Relaxed structures from a DFT study of CH3N(CH2)CH2CN(CH3)CH3 adsorbed on Co(0001)

They can include metastable forms and reference structures, such as a clean host or a free molecule. Learned potentials proposed many of the starting structures, and made any amorphous part.

A slab (C6Co64H13N2, net moment 102 μB), relaxed in rev-vdW-DF2 with the first 32 atoms held:
85
Lattice="9.913 0 0 -4.9565 8.5849 0 0 0 22.5" pbc="T T F"
Co 0 1.431 6
Co 2.478 1.431 6
Co 4.957 1.431 6
Co 7.435 1.431 6
Co -1.239 3.577 6
Co 1.239 3.577 6
Co 3.717 3.577 6
Co 6.196 3.577 6
Co -2.478 5.723 6
Co 0 5.723 6
Co 2.478 5.723 6
Co 4.957 5.723 6
Co -3.717 7.87 6
Co -1.239 7.87 6
Co 1.239 7.87 6
Co 3.717 7.87 6
Co 1.239 0.715 8.001
Co 3.717 0.715 8.001
Co 6.196 0.715 8.001
Co 8.674 0.715 8.001
Co 0 2.862 8.001
Co 2.478 2.862 8.001
Co 4.957 2.862 8.001
Co 7.435 2.862 8.001
Co -1.239 5.008 8.001
Co 1.239 5.008 8.001
Co 3.717 5.008 8.001
Co 6.196 5.008 8.001
Co -2.478 7.154 8.001
Co 0 7.154 8.001
Co 2.478 7.154 8.001
Co 4.957 7.154 8.001
Co 0 1.428 10.036
Co 2.477 1.426 10.021
Co 4.962 1.427 10.017
Co 7.444 1.43 10.032
Co -1.229 3.585 10.039
Co 1.242 3.578 10.011
Co 3.723 3.588 10.042
Co 6.206 3.57 10.024
Co -2.469 5.721 10.049
Co 4.949 5.717 10.037
Co -3.705 7.867 10.043
Co -1.237 7.861 10.049
Co 1.236 7.852 10.049
Co 3.716 7.866 10.033
Co 0.009 5.737 10.063
Co 2.493 5.719 10.058
Co 3.707 0.76 11.937
Co 2.467 2.847 11.94
Co 6.182 4.977 11.946
Co 4.967 7.167 11.947
Co 1.234 0.718 11.976
Co 6.217 0.729 11.955
Co 8.671 0.704 11.979
Co 4.975 2.848 11.957
Co 0.012 2.871 11.964
Co 7.449 2.864 11.972
Co -1.234 5.013 12.031
Co 1.255 4.993 12.004
Co -2.493 7.131 12.021
Co 2.467 7.149 12.048
Co 3.752 4.986 12.082
Co -0.011 7.218 12.052
C 2.033 5.915 13.51
C -1.256 6.33 13.678
N 3.241 5.243 14.068
H -1.205 5.296 14.101
H -2.182 6.805 14.078
N -0.082 7.13 14.063
H 2.232 3.396 14.316
H 4.264 7.076 14.348
H 3.687 0.246 14.448
C 1.078 6.385 14.6
C 2.972 4.014 14.848
H 5.402 0.399 14.915
C 4.127 6.117 14.87
C -0.414 8.3 14.894
H 3.909 3.446 14.951
H 5.103 5.621 14.984
H 0.706 5.537 15.216
H 1.606 7.073 15.284
H 2.585 4.261 15.856
H 3.7 6.303 15.875
H -0.674 7.981 15.922

A slab (C6Co64H13N2, net moment 102.3 μB), relaxed in rev-vdW-DF2 with the first 32 atoms held:
85
Lattice="9.913 0 0 -4.9565 8.5849 0 0 0 22.5" pbc="T T F"
Co 0 1.431 6
Co 2.478 1.431 6
Co 4.957 1.431 6
Co 7.435 1.431 6
Co -1.239 3.577 6
Co 1.239 3.577 6
Co 3.717 3.577 6
Co 6.196 3.577 6
Co -2.478 5.723 6
Co 0 5.723 6
Co 2.478 5.723 6
Co 4.957 5.723 6
Co -3.717 7.87 6
Co -1.239 7.87 6
Co 1.239 7.87 6
Co 3.717 7.87 6
Co 1.239 0.715 8.001
Co 3.717 0.715 8.001
Co 6.196 0.715 8.001
Co 8.674 0.715 8.001
Co 0 2.862 8.001
Co 2.478 2.862 8.001
Co 4.957 2.862 8.001
Co 7.435 2.862 8.001
Co -1.239 5.008 8.001
Co 1.239 5.008 8.001
Co 3.717 5.008 8.001
Co 6.196 5.008 8.001
Co -2.478 7.154 8.001
Co 0 7.154 8.001
Co 2.478 7.154 8.001
Co 4.957 7.154 8.001
Co 0.014 1.424 10.04
Co 2.47 1.421 10.036
Co 4.967 1.431 10.02
Co 7.44 1.428 10.027
Co -1.236 3.576 10.029
Co 1.241 3.579 10.024
Co 3.723 3.585 10.023
Co 6.204 3.588 10.04
Co 0.001 5.726 10.026
Co 2.484 5.723 10.028
Co -1.238 7.867 10.019
Co 1.245 7.87 10.033
Co -2.497 5.722 10.052
Co 4.98 5.734 10.095
Co -3.729 7.875 10.072
Co 3.74 7.854 10.052
Co 3.749 0.72 11.939
Co 4.958 2.835 11.94
Co 2.476 2.874 11.943
Co 6.203 0.713 11.977
Co 8.661 0.716 11.952
Co 7.455 2.847 11.966
Co 0 2.877 11.96
Co -1.231 5.013 11.964
Co 1.218 5.012 11.961
Co 3.686 5.004 11.982
Co -2.46 7.176 12.005
Co -0.014 7.152 11.97
Co 2.454 7.172 11.959
Co 1.246 0.757 12.064
Co 6.239 4.949 12.084
Co 4.925 7.121 12.23
C -3.577 7.562 13.531
C 4.434 5.827 13.744
H 3.719 4.924 13.765
N 1.356 0.352 14.069
N 5.781 5.308 14.099
H 3.466 0.419 14.275
H 9.17 0.354 14.36
H 4.018 6.468 14.547
C -3.392 6.476 14.594
H 5.181 3.368 14.658
C 2.564 0.729 14.83
H -2.338 6.207 14.771
C 0.166 0.697 14.877
H 0.12 1.79 14.988
H 2.579 1.821 14.965
C 5.78 4.197 15.064
H 6.81 3.841 15.205
H -3.837 6.791 15.568
H 2.569 0.238 15.823
H 0.218 0.231 15.881
H 5.358 4.525 16.034

A slab (C6Co64H13N2, net moment 102.2 μB), relaxed in rev-vdW-DF2 with the first 32 atoms held:
85
Lattice="9.913 0 0 -4.9565 8.5849 0 0 0 22.5" pbc="T T F"
Co 0 1.431 6
Co 2.478 1.431 6
Co 4.957 1.431 6
Co 7.435 1.431 6
Co -1.239 3.577 6
Co 1.239 3.577 6
Co 3.717 3.577 6
Co 6.196 3.577 6
Co -2.478 5.723 6
Co 0 5.723 6
Co 2.478 5.723 6
Co 4.957 5.723 6
Co -3.717 7.87 6
Co -1.239 7.87 6
Co 1.239 7.87 6
Co 3.717 7.87 6
Co 1.239 0.715 8.001
Co 3.717 0.715 8.001
Co 6.196 0.715 8.001
Co 8.674 0.715 8.001
Co 0 2.862 8.001
Co 2.478 2.862 8.001
Co 4.957 2.862 8.001
Co 7.435 2.862 8.001
Co -1.239 5.008 8.001
Co 1.239 5.008 8.001
Co 3.717 5.008 8.001
Co 6.196 5.008 8.001
Co -2.478 7.154 8.001
Co 0 7.154 8.001
Co 2.478 7.154 8.001
Co 4.957 7.154 8.001
Co -0.004 1.421 10.027
Co 4.954 1.425 10.046
Co 7.453 1.427 10.041
Co -1.237 3.577 10.039
Co 1.239 3.571 10.026
Co 3.726 3.573 10.024
Co 6.202 3.572 10.034
Co -2.472 5.723 10.024
Co 0 5.718 10.029
Co 2.48 5.718 10.026
Co 4.965 5.735 10.041
Co 1.241 7.874 10.017
Co 2.491 1.414 10.054
Co -3.73 7.86 10.069
Co -1.245 7.88 10.054
Co 3.733 7.882 10.057
Co 2.472 2.886 11.949
Co 0.01 7.13 11.949
Co 2.443 7.136 11.938
Co 1.271 0.721 12.021
Co 6.219 0.716 11.954
Co 0.007 2.852 11.961
Co 4.976 2.879 11.966
Co 7.448 2.861 11.981
Co -1.246 5.021 11.977
Co 1.231 5 11.973
Co 3.71 4.989 11.952
Co 6.214 5.011 11.964
Co -2.475 7.183 12.034
Co 3.761 0.732 12.073
Co 8.709 0.702 12.084
Co 4.902 7.113 12.081
C -2.858 8.406 13.518
C 8.963 0.145 13.98
N 3.3 0.499 14.07
N 4.817 7.492 14.106
H 2.294 2.352 14.29
H -0.614 7.261 14.357
H 3.007 8.548 14.403
H -0.474 0.982 14.518
H 3.147 6.299 14.602
C -3.729 7.771 14.593
C 3.023 1.733 14.837
H 4.731 5.548 14.931
H -3.294 6.808 14.914
C -0.774 8.216 14.882
H 5.151 0.135 15.019
H 3.959 2.298 14.954
C 4.165 6.49 14.973
H -3.802 8.419 15.496
H 2.616 1.495 15.839
H -1.221 8.018 15.875
H 4.116 6.858 16.016

A slab (C6Co64H13N2, net moment 102.6 μB), relaxed in rev-vdW-DF2 with the first 32 atoms held:
85
Lattice="9.913 0 0 -4.9565 8.5849 0 0 0 22.5" pbc="T T F"
Co 0 1.431 6
Co 2.478 1.431 6
Co 4.957 1.431 6
Co 7.435 1.431 6
Co -1.239 3.577 6
Co 1.239 3.577 6
Co 3.717 3.577 6
Co 6.196 3.577 6
Co -2.478 5.723 6
Co 0 5.723 6
Co 2.478 5.723 6
Co 4.957 5.723 6
Co -3.717 7.87 6
Co -1.239 7.87 6
Co 1.239 7.87 6
Co 3.717 7.87 6
Co 1.239 0.715 8.001
Co 3.717 0.715 8.001
Co 6.196 0.715 8.001
Co 8.674 0.715 8.001
Co 0 2.862 8.001
Co 2.478 2.862 8.001
Co 4.957 2.862 8.001
Co 7.435 2.862 8.001
Co -1.239 5.008 8.001
Co 1.239 5.008 8.001
Co 3.717 5.008 8.001
Co 6.196 5.008 8.001
Co -2.478 7.154 8.001
Co 0 7.154 8.001
Co 2.478 7.154 8.001
Co 4.957 7.154 8.001
Co 0 1.424 10.033
Co 2.483 1.441 10.041
Co 4.957 1.427 10.021
Co 7.451 1.427 10.04
Co -1.233 3.581 10.028
Co 3.705 3.574 10.048
Co 6.202 3.579 10.026
Co -2.471 5.72 10.04
Co 0.006 5.713 10.023
Co 4.964 5.725 10.028
Co -3.716 7.862 10.041
Co -1.243 7.865 10.033
Co 1.246 7.861 10.03
Co 1.26 3.579 10.062
Co 2.48 5.74 10.065
Co 3.719 7.862 10.054
Co 1.261 0.71 11.948
Co 6.172 0.744 11.94
Co -0.019 2.86 11.947
Co 4.988 2.863 11.947
Co -0.011 7.137 11.949
Co 3.73 0.693 11.963
Co 8.694 0.721 12.021
Co 7.443 2.863 11.97
Co -1.219 5.004 11.978
Co 1.268 4.999 12.048
Co 3.71 4.976 12.006
Co 6.193 5.002 11.966
Co -2.481 7.141 11.979
Co 4.952 7.13 12.022
Co 2.485 2.827 12.08
Co 2.429 7.211 12.072
C 2.538 4.76 13.525
C 3.817 7.806 13.675
H 8.836 0.266 14.063
N 2.526 3.379 14.082
N 2.539 7.202 14.08
H 4.693 7.245 14.087
H 4.631 3.337 14.321
H 0.426 3.391 14.36
H 6.644 0.504 14.483
C 2.601 5.823 14.615
C 1.329 3.038 14.882
C 3.728 3.002 14.857
H 0.683 7.69 14.949
C 1.71 8.08 14.923
H 1.277 1.944 14.995
H 3.757 1.907 14.959
H 3.515 5.721 15.24
H 1.734 5.71 15.291
H 1.376 3.5 15.887
H 3.712 3.459 15.866
H 2.125 8.134 15.949
